Relaxed point defects in Sb4Se3S3 (Pmc21)

Each is one defect in a periodic cell, named by the atoms that it adds and removes. Nearby atoms may have rearranged, and its site needn't be the most stable one. Unless it was free, the lattice is the bulk crystal's, which may come from another functional.

Zn in place of one Sb atom (S18Sb23Se18Zn, charge -1), relaxed in r2SCAN+rVV10:
60
Lattice="0 11.4071 0 0 0 11.6107 11.7391 0 0" pbc="T T T"
Sb 7.845 0.961 0.043
Sb 3.906 1.064 0.007
Se 7.823 7.033 0.288
Se 0.046 7.051 0.274
Se 3.868 7.055 0.279
S 1.97 2.313 1.058
S 5.881 2.277 1.079
S 9.819 2.273 1.077
Sb 1.955 8.989 1.36
Sb 5.817 8.953 1.371
Sb 9.836 8.957 1.373
Se 11.729 10.831 2.149
Se 3.918 10.825 2.157
Se 7.83 10.822 2.179
S 1.968 5.109 3.057
S 5.879 5.094 3.072
S 9.794 5.092 3.07
Sb 7.836 3.336 3.704
Sb 0.008 3.378 3.675
Sb 3.93 3.385 3.676
S 0.019 7.862 4.001
S 3.952 7.856 4.005
S 7.853 7.86 4.003
Se 1.96 1.382 4.735
Se 5.876 1.427 4.766
Se 9.785 1.431 4.771
Sb 1.974 6.6 5.106
Sb 5.896 6.609 5.11
Sb 9.8 6.608 5.104
Sb 3.906 10.406 5.685
Sb 7.806 10.412 5.749
Sb 11.701 10.408 5.686
Se 0.008 4.345 6.097
Se 3.907 4.346 6.1
Se 7.831 4.353 6.101
S 1.923 9.21 6.772
S 5.839 9.17 6.831
S 9.748 9.17 6.833
Sb 1.945 2.33 7.147
Sb 5.852 2.402 7.193
Sb 9.782 2.408 7.2
Se 3.912 0.538 7.889
Se 11.727 0.537 7.891
Se 7.821 0.558 7.931
S 1.957 6.466 8.73
S 5.83 6.349 8.824
S 9.814 6.342 8.826
Sb 0.002 8.077 9.502
Sb 3.892 8.079 9.5
Sb 7.817 8.095 9.532
S 3.949 3.433 9.818
S 11.665 3.431 9.829
S 7.806 3.561 9.795
Zn 1.938 4.498 9.831
Se 1.957 10.047 10.585
Se 5.896 10.028 10.598
Se 9.758 10.025 10.599
Sb 5.82 4.804 10.841
Sb 9.795 4.805 10.846
Sb 0.042 1.063 11.606

Zn in place of one Sb atom (S18Sb23Se18Zn, charge +1), loosely relaxed in r2SCAN+rVV10:
60
Lattice="0 11.4071 0 0 0 11.6107 11.7391 0 0" pbc="T T T"
Se 0.338 6.497 0.235
Se 7.731 6.992 0.261
Se 3.94 7.194 0.253
S 1.84 2.435 0.871
S 5.87 2.127 0.962
S 9.77 2.335 1.105
Sb 5.858 8.885 1.367
Sb 1.959 8.991 1.398
Sb 9.857 9.165 1.52
Se 3.841 10.816 2.146
Se 7.925 10.849 2.088
Se 0.024 10.929 2.155
S 1.997 5.079 3.033
S 5.887 5.088 2.994
S 9.797 5.089 3.062
Sb 3.94 3.334 3.634
Sb 7.874 3.347 3.69
Sb 0.023 3.356 3.688
S 0.036 7.87 4.018
S 3.946 7.912 3.973
S 7.871 7.89 3.977
Se 1.973 1.401 4.746
Se 9.806 1.416 4.748
Se 5.888 1.39 4.761
Sb 5.901 6.599 5.015
Sb 1.994 6.574 5.063
Sb 9.811 6.602 5.086
Sb 7.827 10.392 5.735
Sb 3.887 10.37 5.804
Sb 11.733 10.377 5.783
Se 3.93 4.338 6.018
Se 0.017 4.378 6.092
Se 7.825 4.364 6.077
S 1.933 9.137 6.903
S 5.857 9.169 6.85
S 9.742 9.153 6.876
Sb 1.967 2.415 7.144
Sb 5.905 2.395 7.159
Sb 9.808 2.395 7.17
Se 0.006 0.57 7.919
Se 7.835 0.566 7.907
Se 3.918 0.597 7.959
S 2.412 6.232 8.616
S 9.743 6.244 8.839
S 5.904 6.432 8.778
Sb 8.022 8.038 9.445
Sb 3.994 8.247 9.439
S 3.116 4.57 9.585
Sb 0.122 7.722 9.588
S 11.417 3.414 9.761
S 7.674 3.56 9.847
Se 9.995 9.709 10.565
Se 1.909 9.977 10.586
Se 5.914 10.172 10.653
Sb 5.851 5.106 10.843
Sb 9.672 4.669 10.947
Zn 1.406 4.311 11.108
Sb 4.02 0.704 11.492
Sb 7.859 1.092 11.505
Sb 11.672 1.152 11.505

Zn in place of one Sb atom (S18Sb23Se18Zn, atomic moments summing to 0.5 μB), loosely relaxed in r2SCAN+rVV10:
60
Lattice="0 11.4071 0 0 0 11.6107 11.7391 0 0" pbc="T T T"
Se 0.331 6.556 0.219
Se 7.786 7.102 0.328
Se 3.959 7.165 0.257
S 1.853 2.481 0.876
S 5.957 2.091 1.035
S 9.785 2.342 1.113
Sb 5.868 8.847 1.347
Sb 1.985 9.013 1.378
Sb 9.8 9.04 1.446
Se 3.849 10.845 2.14
Se 7.957 10.797 2.136
Se 0.02 10.91 2.142
S 1.994 5.092 3.044
S 5.889 5.097 3.018
S 9.807 5.097 3.072
Sb 3.949 3.349 3.649
Sb 0.038 3.363 3.684
Sb 7.873 3.359 3.697
S 0.037 7.878 4.016
S 3.956 7.91 3.981
S 7.879 7.881 3.988
Se 1.984 1.411 4.748
Se 9.804 1.415 4.744
Se 5.892 1.416 4.776
Sb 5.905 6.602 5.047
Sb 1.995 6.599 5.071
Sb 9.819 6.611 5.099
Sb 7.831 10.41 5.742
Sb 11.729 10.404 5.746
Sb 3.902 10.388 5.784
Se 3.93 4.347 6.041
Se 0.022 4.374 6.098
Se 7.833 4.37 6.091
S 5.857 9.178 6.85
S 1.931 9.168 6.866
S 9.757 9.174 6.858
Sb 1.966 2.419 7.154
Sb 5.912 2.41 7.188
Sb 9.816 2.394 7.172
Se 0.01 0.568 7.912
Se 7.837 0.561 7.917
Se 3.928 0.6 7.951
S 2.289 6.337 8.573
S 9.729 6.281 8.849
S 5.903 6.365 8.805
S 3.015 4.645 9.509
Sb 7.964 8.024 9.496
Sb 4.008 8.194 9.45
Sb 0.074 7.78 9.577
S 11.387 3.438 9.749
S 7.743 3.485 9.779
Se 9.977 9.796 10.553
Se 1.956 10.035 10.584
Sb 5.716 4.702 10.674
Se 5.909 10.182 10.662
Sb 9.64 4.662 10.938
Zn 1.366 4.321 11.092
Sb 4.059 0.754 11.497
Sb 7.913 0.997 11.574
Sb 11.707 1.098 11.567
